Relaxed structures: amorphous Si oxynitride with 86% N

A learned potential made each cell by melting and quenching, and DFT then relaxed it at 0 K.

A cell of the glass, with its volume free (N48O8Si40), relaxed in r2SCAN+rVV10:
96
Lattice="10.2108 0 0 0 10.2108 0 0 0 10.2108" pbc="T T T"
N 6.742 1.186 0.091
Si 8.082 2.348 0.091
Si 1.106 4.653 0.148
Si 5.992 6.95 0.314
N 0.497 9.222 0.367
Si 0.902 1.726 0.48
N 6.921 3.496 0.605
N 1.828 6.129 0.729
Si 5.669 2.348 0.807
N 1.777 3.195 0.786
Si 9.322 8.458 0.9
Si 2.164 9.345 0.948
N 4.527 6.327 1.018
N 9.507 2.085 1.125
N 9.859 4.744 1.112
N 2.242 0.835 1.212
Si 3.23 2.295 1.182
Si 8.932 6.149 1.189
N 7.243 6.262 1.43
N 7.924 9.304 1.386
Si 6.965 4.622 1.817
N 4.658 2.061 2.205
N 5.322 8.83 2.193
Si 9.654 3.475 2.311
Si 1.469 6.89 2.264
N 9.877 7.382 2.29
N 2.419 8.331 2.337
Si 6.743 9.443 2.617
Si 4.402 5.66 2.667
N 8.146 4.039 2.884
N 5.699 4.593 2.873
N 3.338 4.319 3.103
Si 3.983 8.486 3.173
Si 4.596 3.152 3.556
N 0.513 3.349 3.722
N 1.556 6.052 3.714
N 4.459 6.921 3.835
N 6.71 0.322 3.946
O 8.506 8.907 4.008
Si 1.941 4.32 4.082
Si 9.724 7.844 4.096
Si 7.119 4.262 4.299
N 3.908 9.715 4.372
O 9.252 1.374 4.61
Si 8.202 0.179 4.745
N 5.906 3.154 4.737
O 0.67 8.865 4.705
N 3.486 2.465 4.909
N 7.055 5.914 4.963
Si 9.729 2.881 5.132
Si 5.498 9.913 5.074
Si 5.62 6.831 5.151
N 9.743 6.625 5.306
Si 3.392 0.796 5.369
N 8.438 3.924 5.384
Si 1.284 6.298 5.411
O 6.003 8.407 5.442
N 1.899 4.761 5.822
Si 8.484 5.567 5.883
Si 5.003 2.621 6.015
N 5.002 0.889 6.196
Si 1.285 8.993 6.253
O 7.979 10.103 6.319
N 2.125 0.261 6.448
N 2.109 7.466 6.363
N 4.816 6.145 6.494
N 0.153 2.973 6.725
Si 1.596 3.78 7.224
Si 3.56 7.077 7.212
O 7.822 7.71 7.476
N 0.074 9.077 7.479
Si 8.563 9.132 7.46
N 5.209 3.496 7.565
N 8.651 5.302 7.595
O 4.176 8.539 7.564
N 2.743 2.656 7.733
Si 2.29 1.042 7.991
Si 9.49 3.836 7.972
Si 5.146 5.284 7.98
Si 4.216 2.446 8.565
N 3.605 6.034 8.629
Si 7.984 6.509 8.594
N 3.872 0.687 8.741
N 0.792 4.423 8.675
O 8.611 2.791 8.839
N 0.909 1.082 9.033
N 6.377 6.005 9.048
Si 4.354 9.254 9.018
N 8.506 9.826 9.031
Si 0.034 9.853 9.03
N 5.892 8.672 9.73
N 8.975 7.114 9.97
N 3.104 8.508 9.96
Si 7.143 9.778 10.095
N 4.306 2.896 10.161
Si 3.239 6.745 10.164

A cell of the glass, with its volume free (N52O8Si43), relaxed in r2SCAN+rVV10:
103
Lattice="10.4075 0 0 0 10.4075 0 0 0 10.4075" pbc="T T T"
N 7.48 4.882 0.041
Si 3.75 0.119 0.058
N 2.726 3.453 0.079
N 4.769 5.668 0.053
N 6.08 8.186 0.089
N 3.513 8.701 0.12
Si 3.119 5.164 0.166
N 0.722 7.836 0.168
N 5.467 0.447 0.45
Si 9.01 5.755 0.416
Si 6.433 1.894 0.626
N 8.552 7.495 0.599
Si 2.219 7.92 0.928
N 9.781 9.916 0.948
Si 9.621 1.29 1.008
Si 6.06 4.988 1.012
O 7.999 1.602 1.059
N 2.685 0.779 1.229
Si 1.627 2.376 1.21
N 2.641 6.315 1.423
Si 7.057 7.703 1.447
N 5.691 3.219 1.473
N 9.944 5.13 1.64
O 6.557 6.235 1.993
N 0.191 1.751 2.331
O 1.764 8.917 2.29
Si 10.299 8.947 2.311
N 2.55 3.092 2.511
Si 4.357 3.175 2.551
Si 2.735 10.296 2.681
O 6.892 8.686 2.798
N 4.467 4.778 3.005
Si 3.13 5.916 3.008
Si 10.385 5.693 3.126
N 9.952 7.454 3.108
N 4.168 9.786 3.491
Si 0.141 1.027 3.838
N 1.625 5.979 3.834
N 9.963 9.839 3.766
N 4.35 2.112 3.915
N 4.267 6.862 3.907
N 1.923 0.723 4.064
Si 2.647 2.401 4.07
Si 5.296 5.522 4.375
Si 6.836 9.093 4.417
N 9.798 4.589 4.512
Si 4.118 8.373 4.523
Si 4.819 0.642 4.574
Si 9.691 8.296 4.56
N 6.535 0.397 4.666
N 6.94 5.827 4.86
Si 8.194 4.627 5.245
N 8.138 8.301 5.155
N 2.578 8.456 5.222
N 10.163 1.911 5.276
N 2.078 3.391 5.287
Si 1.717 6.908 5.286
N 5.494 8.499 5.52
N 7.39 3.145 5.644
Si 0.382 3.553 5.599
Si 2.252 10.1 5.584
N 4.793 4.465 5.651
N 0.189 7.56 5.808
N 3.75 0.414 6.047
Si 7.167 1.414 5.965
Si 7.637 6.943 6.128
Si 3.194 4.305 6.277
N 2.605 5.925 6.383
N 0.815 10.064 6.457
Si 10.007 0.851 6.617
Si 5.892 3.543 6.599
N 8.575 5.636 6.657
N 8.351 0.363 6.76
N 5.754 1.84 6.905
Si 0.455 8.559 7.217
N 0.374 3.933 7.317
Si 5.54 8.371 7.269
N 7.179 7.971 7.497
Si 4.55 0.786 7.554
N 3.529 3.504 7.685
Si 2.941 6.709 7.844
O 6.315 4.419 7.914
Si 9.482 4.93 7.87
Si 8.13 9.406 7.867
O 0.058 1.362 8.06
N 4.509 7.297 8.148
N 1.625 7.774 8.06
N 5.395 9.82 8.202
N 9.649 8.839 8.41
N 8.755 3.503 8.563
Si 10.266 2.78 8.748
N 3.525 1.087 8.977
Si 3.177 2.749 9.033
Si 7.236 3.839 9.127
N 2.401 5.873 9.245
N 9.889 5.867 9.239
Si 0.935 6.733 9.286
O 7.728 10.013 9.373
O 6.472 2.465 9.523
Si 6.183 9.734 9.78
Si 4.713 7.37 9.925
Si 9.608 8.634 10.197
N 0.287 2.295 10.384

A cell of the glass, with its volume free (N48O8Si40), relaxed in r2SCAN+rVV10:
96
Lattice="10.0886 0 0 0 10.0886 0 0 0 10.0886" pbc="T T T"
Si 2.504 5.984 0.04
Si 6.414 8.688 0.182
N 4.289 1.644 0.255
Si 5.687 2.677 0.321
N 3.267 9.029 0.32
N 7.963 9.072 0.481
N 1.653 2.141 0.561
O 1.926 4.635 0.649
Si 9.147 0.081 0.725
Si 1.659 8.585 0.722
Si 0.668 3.607 1.063
O 9.729 4.978 1.247
N 3.642 6.386 1.28
Si 3.065 2.032 1.412
N 7.21 5.971 1.381
N 0.601 9.684 1.361
Si 3.888 8.068 1.597
N 5.483 8.628 1.801
N 8.651 1.154 1.972
N 6.203 2.527 2.063
N 3.585 3.45 2.215
Si 8.778 5.735 2.212
N 2.243 8.222 2.422
Si 3.467 5.148 2.478
N 2.912 0.956 2.819
N 0.582 3.056 2.755
Si 1.579 9.937 2.753
Si 7.268 1.427 2.985
Si 6.471 5.88 2.978
Si 5.056 3.331 3.083
Si 9.685 1.718 3.234
N 9.702 6.885 3.228
N 5.042 5.071 3.282
N 2.055 5.469 3.457
Si 1.353 7.061 3.515
Si 5.93 8.738 3.476
N 7.874 5.058 3.576
N 6.859 7.342 3.814
N 0.465 0.357 3.945
N 6.673 0.086 4.096
N 8.299 2.228 4.147
Si 1.227 3.986 4.054
O 4.432 8.533 4.191
Si 3.251 1.609 4.417
Si 8.449 7.049 4.446
N 4.837 2.403 4.494
Si 8.245 3.806 4.715
N 1.683 8.123 4.883
N 2.255 2.923 4.985
N 9.904 4.353 4.967
Si 0.373 9.287 5.227
N 8.953 8.478 5.334
Si 3.314 8.695 5.383
N 3.058 0.345 5.609
Si 6.792 0.025 5.923
N 6.921 3.815 5.922
Si 5.468 2.77 6.058
N 8.386 6.192 6.216
Si 0.04 4.985 6.517
N 1.811 5.103 6.52
Si 2.496 3.481 6.622
N 6.552 8.404 6.589
N 5.747 1.211 6.718
N 3.826 7.69 6.721
N 0.613 10.041 6.733
Si 8.198 7.872 6.77
Si 2.108 0.722 7.033
Si 7.13 5.141 7.001
N 4.202 3.523 7.069
N 7.957 0.439 7.233
Si 2.629 6.511 7.204
O 9.316 3.741 7.256
N 5.589 5.78 7.269
O 1.392 7.505 7.477
N 1.692 2.306 7.645
Si 5.419 7.483 7.557
Si 9.42 9.945 7.868
Si 6.586 0.896 8.227
N 9.098 8.227 8.163
O 3.002 0.159 8.254
Si 4.594 4.726 8.27
O 0.013 5.64 8.313
N 3.258 5.766 8.626
Si 0.287 7.234 8.606
N 7.634 5.073 8.703
Si 9.107 4.317 8.774
N 5.651 9.795 9.088
Si 0.83 2.025 9.182
N 9.899 0.625 9.259
O 6.797 2.102 9.317
N 5.933 7.273 9.318
Si 4.053 0.157 9.484
N 9.833 3.23 9.736
N 5.358 4.328 9.812
Si 6.534 5.71 9.896
N 1.176 7.178 10.05

A cell of the glass, with its volume free (N48O8Si40), relaxed in r2SCAN+rVV10:
96
Lattice="10.1658 0 0 0 10.1658 0 0 0 10.1658" pbc="T T T"
Si 0.498 0.822 0.026
N 2.819 3.509 0.11
N 7.817 4.748 0.107
Si 7.207 3.083 0.334
Si 4.277 4.404 0.408
N 6.366 7.099 0.425
O 0.537 2.445 0.519
N 5.551 3.333 0.721
Si 0.16 6.593 0.897
N 3.443 7.679 0.9
O 0.957 8.019 0.947
Si 1.491 3.692 1.199
Si 7.446 6.083 1.229
Si 8.502 8.934 1.202
N 1.44 5.517 1.333
N 9.776 10.14 1.274
N 8.785 7.205 1.409
N 7.302 1.981 1.768
N 4.174 5.189 1.976
Si 2.881 6.341 1.973
Si 5.578 2.284 2.122
O 1.884 0.58 2.275
N 4.624 0.976 2.267
O 7.641 9.42 2.532
N 7.004 5.407 2.715
Si 0.397 0.237 2.764
Si 7.834 0.827 2.892
N 1.262 3.466 2.911
Si 3.285 0.745 3.15
Si 5.413 4.929 3.212
O 9.675 5.607 3.461
N 2.631 6.829 3.625
N 9.425 1.103 3.66
N 5.557 3.221 3.663
Si 10.15 4.093 3.842
O 0.636 9.04 3.775
Si 8.125 5.319 3.997
Si 2.207 8.325 4.225
N 8.528 3.601 4.253
N 3.302 9.58 4.3
N 2.707 1.778 4.421
Si 2.146 3.304 4.423
N 5.148 6.093 4.438
N 7.16 0.994 4.656
O 3.242 4.425 4.764
Si 8.702 2.031 4.912
Si 3.526 6.005 4.93
Si 5.816 2.206 5.06
N 7.852 6.345 5.3
N 0.756 3.805 5.359
Si 3.028 0.553 5.635
Si 0.326 9.233 5.554
Si 6.191 6.628 5.699
O 6.214 8.373 5.661
N 1.568 8.115 5.779
Si 7.294 9.586 5.889
N 4.597 1.363 5.982
N 8.892 8.831 5.968
N 1.117 0.456 6.08
N 9.059 1.914 6.579
N 6.428 2.844 6.602
N 3.41 6.486 6.595
Si 8.743 7.125 6.576
Si 0.21 4.599 6.778
N 0.058 6.324 6.831
N 5.95 5.769 7.079
Si 2.674 7.962 7.066
N 3.426 9.594 7.225
Si 0.362 1.306 7.328
Si 4.941 2.348 7.387
Si 7.891 2.901 7.482
N 6.896 10.099 7.487
N 8.842 4.293 7.625
Si 4.491 5.417 7.676
N 4.013 3.719 7.753
Si 5.162 9.814 7.907
N 1.891 1.942 8.008
N 1.469 4.651 7.956
N 7.973 7.069 8.154
Si 0.986 6.265 8.32
Si 2.498 3.473 8.549
Si 2.935 0.666 8.558
N 4.604 1.149 8.639
N 1.984 7.629 8.602
N 9.756 0.626 8.718
Si 7.995 0.493 8.819
Si 8.531 5.492 8.85
N 5.265 8.378 8.815
N 7.565 2.184 9.057
Si 6.942 7.991 9.186
N 4.319 5.685 9.392
N 10 6.067 9.511
N 2.053 10.128 9.827
N 7.729 9.355 9.895
Si 4.757 7.217 10.045
Si 2.179 8.433 10.147

A cell of the glass, with its volume free (N52O8Si43), relaxed in r2SCAN+rVV10:
103
Lattice="10.348 0 0 0 10.348 0 0 0 10.348" pbc="T T T"
N 3.887 1.677 0.073
N 9.053 1.658 0.097
Si 3.118 8.14 0.138
N 2.063 6.798 0.336
Si 6.893 4.161 0.392
N 8.55 4.71 0.583
N 1.183 0.681 0.903
N 6.275 0.51 0.985
Si 8.255 8.232 1.021
Si 8.022 0.83 1.292
N 9.532 7.121 1.268
Si 2.709 1.351 1.358
Si 0.88 7.031 1.542
N 8.947 9.725 1.492
N 6.63 7.686 1.594
O 6.438 3.86 1.9
Si 9.298 5.549 1.899
Si 0.266 10.012 1.96
N 1.272 8.604 2.13
N 3.536 10.342 2.113
N 0.677 5.388 2.174
Si 5.205 0.43 2.402
N 2.443 2.681 2.37
N 3.79 7.645 2.725
N 7.866 1.555 2.862
Si 1.658 4.152 2.915
Si 5.547 7.918 2.927
Si 2.761 9.011 2.921
Si 6.634 2.79 3.131
N 5.097 1.957 3.225
N 0.177 0.559 3.401
N 8.512 5.77 3.395
N 3.23 4.67 3.463
N 5.705 9.578 3.574
Si 3.615 2.865 3.821
Si 3.813 6.206 3.881
N 5.558 6.46 3.878
Si 8.931 0.797 4.077
O 0.603 3.84 4.182
Si 6.976 5.595 4.177
N 6.763 3.911 4.431
N 2.243 9.338 4.515
Si 1.39 0.549 4.674
N 8.537 9.461 4.674
N 2.393 1.924 4.869
Si 9.361 6.238 4.872
O 9.04 2.163 5.008
Si 5.618 0.063 5.119
N 0.186 7.488 5.101
Si 10.041 3.366 5.445
N 2.952 6.655 5.353
N 4.354 3.324 5.506
Si 1.854 7.973 5.518
N 7.664 6.649 5.569
O 4.183 0.266 5.811
N 6.454 1.493 5.757
Si 6.012 3.187 5.805
Si 7.605 8.482 5.822
Si 9.872 9.017 5.758
N 0.213 0.234 5.91
N 9.301 4.838 5.894
Si 3.012 2.627 6.304
N 6.375 9.432 6.339
Si 3.13 5.658 6.817
N 0.248 2.705 6.95
Si 7.926 5.299 6.851
O 1.436 8.738 6.931
N 2.33 4.136 6.985
N 8.812 8.574 7.042
N 6.592 4.194 7.134
Si 6.824 0.57 7.191
Si 9.993 1.118 7.239
N 4.766 6.083 7.435
O 4.07 8.834 7.4
Si 4.129 0.124 7.467
N 3.159 1.55 7.659
N 8.291 1.157 7.782
N 2.508 6.671 8.049
Si 1.04 3.741 8.083
Si 4.048 7.465 8.229
N 8.398 6.084 8.265
N 5.572 0.594 8.404
Si 5.43 4.804 8.363
Si 8.839 7.729 8.514
Si 1.146 9.212 8.54
N 0.355 0.371 8.592
O 8.824 3.58 8.597
O 4.248 3.739 8.802
N 0.454 5.119 8.95
N 0.124 7.886 9.029
Si 8.135 2.218 9.122
Si 3.184 2.489 9.107
Si 1.266 6.578 9.158
Si 9.163 4.977 9.33
N 1.49 2.74 9.445
N 2.559 9.261 9.437
N 7.652 8.073 9.742
N 6.638 2.696 9.799
N 6.122 5.426 9.869
N 4.653 7.697 9.857
Si 5.531 1.326 9.986
Si 0.423 1.404 9.965
Si 6.221 7.165 10.296

A cell of the glass, with its volume free (N48O8Si40), relaxed in r2SCAN+rVV10:
96
Lattice="10.2825 0 0 0 10.2825 0 0 0 10.2825" pbc="T T T"
O 2.292 2.868 0.048
N 3.945 10.123 0.017
Si 9.355 5.613 0.072
Si 3.776 8.368 0.307
N 2.135 7.711 0.537
N 5.433 2.431 0.824
Si 5.112 4.11 0.767
N 5.32 7.636 0.891
N 0.513 5.269 0.977
N 1.23 0.113 1.095
N 8.258 6.442 1.071
Si 2.956 0.294 1.326
N 6.149 0.113 1.37
Si 8.851 8.038 1.422
N 9.197 0.858 1.489
Si 2.6 3.011 1.656
Si 1.472 8.686 1.742
N 3.647 4.36 1.863
Si 6.102 8.716 1.878
Si 7.697 0.47 2.148
N 3.399 1.618 2.148
N 6.101 4.746 2.057
Si 0.401 1.147 2.282
N 0.993 2.807 2.345
Si 7.667 5.383 2.296
Si 0.176 4.339 2.422
N 10.268 8.24 2.424
N 7.742 8.852 2.413
N 3.047 9.113 2.393
N 8.764 4.054 2.583
Si 5.236 1.629 2.701
N 7.13 1.664 3.195
Si 4.779 4.399 3.202
N 5.661 8.374 3.485
O 0.692 5.213 3.717
N 7.715 6.4 3.69
N 0.499 0.302 3.799
Si 8.147 2.925 3.803
Si 4.134 9.054 3.794
N 4.773 2.862 3.906
N 4.599 0.377 3.997
Si 10.098 8.954 4.031
Si 7.279 8.058 4.058
N 5.115 5.45 4.478
N 8.518 9.071 4.768
Si 3.961 1.672 4.854
N 9.527 2.532 4.938
Si 6.82 5.541 4.863
N 3.568 7.879 4.93
N 7.44 3.975 5.04
N 0.583 7.746 4.99
Si 0.462 5.947 5.137
Si 0.582 1.377 5.169
N 2.261 1.909 5.479
Si 4.714 6.696 5.482
N 6.522 7.036 5.812
Si 2.08 7.659 5.793
Si 8.808 3.699 6.039
O 1.843 6.02 6.021
O 9.641 5.146 6.056
Si 8.729 9.788 6.331
N 0.08 0.214 6.415
N 4.526 1.396 6.495
N 7.43 0.594 6.662
Si 3.051 2.038 7.07
N 4.18 6.394 7.061
N 2.38 8.718 7.127
Si 5.737 0.388 7.156
N 5.441 8.97 7.216
Si 6.846 7.865 7.331
N 8.279 3.129 7.547
N 8.469 8.467 7.459
Si 3.954 8.101 7.606
Si 1.285 10.017 7.618
N 3.239 3.544 7.844
O 2.179 1.046 8.035
Si 7.69 1.547 8.076
Si 3.821 5.17 8.277
O 0.525 3.437 8.467
N 6.139 1.062 8.737
O 6.755 6.987 8.707
Si 9.302 3.095 8.901
Si 9.495 8.257 8.862
N 0.368 9.522 8.919
Si 1.998 3.751 9.023
N 8.994 1.438 9.22
N 2.36 5.401 9.171
N 4.102 7.592 9.154
N 10.135 6.711 9.292
N 5.083 5.066 9.586
Si 5.49 6.743 9.709
O 8.696 4.214 9.905
Si 1.387 6.339 10.149
Si 9.722 0.145 10.176
Si 5.396 0.942 10.278
N 8.768 8.937 10.28
